Relaxed crystal structures

Li2CdI4 (I-42m), relaxed in r2SCAN+rVV10:
{"group": "I-42m", "cell": {"a": 6.332, "c": 12.47}, "sites": [["Li", "4d", 0, 0.5, 0.25], ["Cd", "2a", 0, 0, 0], ["I", "8i", 0.2376, 0.2376, 0.3769]]}

LiI (P63mc), relaxed in r2SCAN+rVV10:
{"group": "P6_3mc", "cell": {"a": 4.505, "c": 7.3}, "sites": [["Li", "2b", "1/3", "2/3", 0.378], ["I", "2b", "1/3", "2/3", 0.0004]]}

CdI2 (P-3m1), relaxed in r2SCAN+rVV10:
{"group": "P-3m1", "cell": {"a": 4.246, "c": 6.897}, "sites": [["Cd", "1a", 0, 0, 0], ["I", "2d", "1/3", "2/3", 0.2494]]}

Cd3AsI3 (Pmm2), relaxed in r2SCAN+rVV10:
{"group": "Pmm2", "cell": {"a": 4.507, "b": 8.974, "c": 6.292}, "sites": [["Cd", "1b", 0, 0.5, 0], ["Cd", "2h", 0.5, 0.2696, 0.4283], ["As", "1d", 0.5, 0.5, 0.1919], ["I", "1c", 0.5, 0, 0.1939], ["I", "2g", 0, 0.2324, 0.7189]]}

LiCd2AsI2 (I-4m2), relaxed in r2SCAN+rVV10:
{"group": "I-4m2", "cell": {"a": 4.548, "c": 18.97}, "sites": [["As", "2a", 0, 0, 0], ["Cd", "4f", 0, 0.5, 0.0623], ["I", "4e", 0, 0, 0.3309], ["Li", "2d", 0, 0.5, 0.75]]}

LiCd2SbI2 (I-4m2), relaxed in r2SCAN+rVV10:
{"group": "I-4m2", "cell": {"a": 4.815, "c": 18.199}, "sites": [["Sb", "2a", 0, 0, 0], ["Cd", "4f", 0, 0.5, 0.0706], ["I", "4e", 0, 0, 0.3251], ["Li", "2d", 0, 0.5, 0.75]]}

Cd4GeI4 (I-4), relaxed in r2SCAN+rVV10:
{"group": "I-4", "cell": {"a": 10.236, "c": 6.454}, "sites": [["Ge", "2a", 0, 0, 0], ["Cd", "8g", 0.1763, 0.0936, 0.2283], ["I", "8g", 0.4075, 0.1871, 0.9963]]}

Li2CdTeI2 (Imm2), relaxed in r2SCAN+rVV10:
{"group": "Imm2", "cell": {"a": 4.598, "b": 13.638, "c": 6.375}, "sites": [["Cd", "2a", 0, 0, 0], ["Te", "2b", 0, 0.5, 0.7336], ["Li", "4d", 0, 0.3338, 0.9649], ["I", "4d", 0, 0.1684, 0.7115]]}

Li2Cd2AsI3 (P-4m2), relaxed in r2SCAN+rVV10:
{"group": "P-4m2", "cell": {"a": 4.536, "c": 12.668}, "sites": [["As", "1a", 0, 0, 0], ["Cd", "2g", 0, 0.5, 0.094], ["I", "2f", 0.5, 0.5, 0.2544], ["Li", "2g", 0, 0.5, 0.6237], ["I", "1d", 0, 0, 0.5]]}

Cd3AsI3 (Pm), relaxed in r2SCAN+rVV10:
{"group": "Pm", "cell": {"a": 7.696, "b": 4.53, "c": 7.355, "beta": 89.67}, "sites": [["As", "1a", 0, 0, 0.365], ["Cd", "1a", 0.0506, 0, 0.0213], ["Cd", "1a", 0.3053, 0, 0.4958], ["Cd", "1b", 0.8758, 0.5, 0.459], ["I", "1b", 0.506, 0.5, 0.3497], ["I", "1a", 0.3863, 0, 0.8674], ["I", "1b", 0.8577, 0.5, 0.8637]]}
